Relaxed structures: Fm-3m Al(110) on F-43m CdTe(110)

8 cells of Al(110) on 3 of CdTe(110), with [001] along [1-1-2]; the film is strained by +0.5% and +0.5% in the plane and −0.1% along its normal. The learned potential PET-MAD placed the film on the substrate, for up to three pairs of terminations. DFT then relaxed up to 6 Å on each side of the interface, with the rest of the substrate held and the rest of the film rigid, and the same atoms of each slab alone.

The interface (Al72Cd30Te30), relaxed in r2SCAN+rVV10:
132
Lattice="4.6152 6.5269 0 -9.2304 6.5269 0 0 0 48" pbc="T T F"
Te -4.618 5.041 6.813
Te -0.002 5.041 6.813
Te -4.618 11.568 6.813
Cd -2.311 3.733 7.62
Cd 2.304 3.733 7.62
Cd -2.311 10.26 7.62
Cd -4.616 6.459 9.233
Cd -0.001 6.459 9.233
Cd -4.616 12.986 9.233
Te -6.926 8.105 9.362
Te -2.31 8.105 9.362
Te 2.305 8.106 9.362
Cd -2.308 3.264 11.624
Cd 2.308 3.264 11.624
Te -4.615 4.895 11.624
Te 0 4.895 11.624
Cd -2.308 9.79 11.624
Te -4.615 11.422 11.624
Cd 0 0 13.932
Te -2.308 1.632 13.932
Cd -4.615 6.527 13.932
Cd 0 6.527 13.932
Te -6.923 8.159 13.932
Te -2.308 8.159 13.932
Cd -2.308 3.264 16.239
Cd 2.308 3.264 16.239
Te -4.615 4.895 16.239
Te 0 4.895 16.239
Cd -2.308 9.79 16.239
Te -4.615 11.422 16.239
Cd 0 0 18.547
Te -2.308 1.632 18.547
Cd -4.615 6.527 18.547
Cd 0 6.527 18.547
Te -6.923 8.159 18.547
Te -2.308 8.159 18.547
Cd -2.308 3.264 20.854
Cd 2.308 3.263 20.854
Te -4.615 4.895 20.854
Te 0 4.895 20.854
Cd -2.308 9.79 20.854
Te -4.615 11.422 20.854
Cd 0 0 23.162
Te -2.308 1.632 23.162
Cd -4.615 6.527 23.162
Cd 0 6.527 23.162
Te -6.923 8.159 23.162
Te -2.308 8.159 23.162
Cd -2.28 3.419 25.328
Te -4.72 4.788 25.364
Te 0.11 4.887 25.434
Cd -6.785 9.804 25.423
Cd -2.497 9.781 25.489
Te -4.631 11.606 25.652
Te -2.263 7.827 27.542
Te -2.321 1.987 27.795
Cd -4.663 6.184 27.806
Cd 0.382 6.306 27.839
Te -6.698 8.239 27.801
Cd -5.249 12.075 28.479
Al -5.527 9.631 29.913
Al -7.699 6.63 29.993
Al -0.802 1.633 30.128
Al -3.171 3.283 30.086
Al -5.437 4.896 30.077
Al 1.472 4.911 30.084
Al -3.118 8.212 30.077
Al -0.836 6.533 30.286
Al -3.191 10.649 31.293
Al 1.469 2.482 31.424
Al -0.88 4.043 31.419
Al -3.132 5.74 31.421
Al 3.784 5.706 31.434
Al -5.407 7.349 31.438
Al -0.832 9.006 31.423
Al 1.502 7.381 31.499
Al -0.814 1.627 32.936
Al -3.145 3.294 32.933
Al -5.463 4.913 32.862
Al 1.478 4.905 32.89
Al -7.774 6.527 32.867
Al -3.141 8.196 32.904
Al -5.434 9.822 32.857
Al -0.826 6.535 32.973
Al 1.499 2.454 34.283
Al -0.835 4.083 34.296
Al -3.162 5.742 34.306
Al 3.786 5.708 34.316
Al -5.452 7.358 34.293
Al 1.489 7.356 34.311
Al -0.847 9.003 34.3
Al -3.144 10.62 34.281
Al -0.838 1.641 35.767
Al -3.146 3.272 35.767
Al -5.453 4.904 35.767
Al 1.47 4.904 35.767
Al -7.761 6.536 35.767
Al -0.838 6.536 35.767
Al -3.146 8.168 35.767
Al -5.453 9.799 35.767
Al 1.471 2.454 37.2
Al -0.837 4.085 37.2
Al -3.144 5.717 37.2
Al 3.779 5.717 37.2
Al -5.452 7.349 37.2
Al 1.471 7.349 37.2
Al -0.837 8.98 37.2
Al -3.144 10.612 37.2
Al -0.834 1.637 38.566
Al -3.141 3.269 38.566
Al -5.449 4.9 38.566
Al 1.474 4.9 38.566
Al -7.757 6.532 38.566
Al -0.834 6.532 38.566
Al -3.141 8.164 38.566
Al -5.449 9.795 38.566
Al 1.474 2.451 40.031
Al -0.833 4.082 40.031
Al -3.141 5.714 40.031
Al 3.782 5.714 40.031
Al -5.449 7.346 40.031
Al 1.474 7.346 40.031
Al -0.833 8.977 40.031
Al -3.141 10.609 40.031
Al -0.832 1.632 41.338
Al -3.14 3.264 41.338
Al -5.448 4.896 41.338
Al 1.475 4.896 41.338
Al -7.755 6.528 41.338
Al -0.832 6.528 41.338
Al -3.14 8.159 41.338
Al -5.448 9.791 41.338

The strained slab of Fm-3m Al(110) alone (Al72), relaxed in r2SCAN+rVV10:
72
Lattice="4.6152 6.5269 0 -9.2304 6.5269 0 0 0 25.6" pbc="T T F"
Al -0.836 1.667 7.153
Al -3.144 3.299 7.153
Al -5.451 4.931 7.153
Al 1.472 4.931 7.153
Al -7.759 6.562 7.153
Al -0.836 6.562 7.153
Al -3.144 8.194 7.153
Al -5.451 9.826 7.153
Al 1.471 2.483 8.441
Al -0.836 4.115 8.441
Al -3.144 5.747 8.441
Al 3.779 5.747 8.441
Al -5.451 7.378 8.441
Al 1.471 7.378 8.441
Al -0.836 9.01 8.441
Al -3.144 10.642 8.441
Al -0.837 1.668 9.922
Al -3.145 3.3 9.922
Al -5.452 4.931 9.922
Al 1.471 4.931 9.922
Al -7.76 6.563 9.922
Al -0.837 6.563 9.922
Al -3.144 8.195 9.922
Al -5.452 9.827 9.922
Al 1.47 2.485 11.316
Al -0.837 4.116 11.316
Al -3.145 5.748 11.316
Al 3.778 5.748 11.316
Al -5.453 7.38 11.316
Al 1.47 7.38 11.316
Al -0.837 9.011 11.316
Al -3.145 10.643 11.316
Al -0.839 1.67 12.795
Al -3.147 3.302 12.795
Al -5.454 4.934 12.795
Al 1.469 4.934 12.795
Al -7.762 6.565 12.795
Al -0.839 6.565 12.795
Al -3.147 8.197 12.795
Al -5.454 9.829 12.795
Al 1.47 2.483 14.229
Al -0.838 4.115 14.229
Al -3.145 5.746 14.229
Al 3.778 5.746 14.229
Al -5.453 7.378 14.229
Al 1.47 7.378 14.229
Al -0.838 9.01 14.229
Al -3.145 10.642 14.229
Al -0.835 1.666 15.595
Al -3.142 3.298 15.595
Al -5.45 4.93 15.595
Al 1.473 4.93 15.595
Al -7.758 6.561 15.595
Al -0.835 6.561 15.595
Al -3.142 8.193 15.595
Al -5.45 9.825 15.595
Al 1.473 2.48 17.06
Al -0.834 4.112 17.06
Al -3.142 5.743 17.06
Al 3.781 5.743 17.06
Al -5.45 7.375 17.06
Al 1.473 7.375 17.06
Al -0.834 9.007 17.06
Al -3.142 10.639 17.06
Al -0.833 1.662 18.366
Al -3.141 3.294 18.366
Al -5.449 4.925 18.366
Al 1.474 4.925 18.366
Al -7.756 6.557 18.366
Al -0.833 6.557 18.366
Al -3.141 8.189 18.366
Al -5.449 9.82 18.366
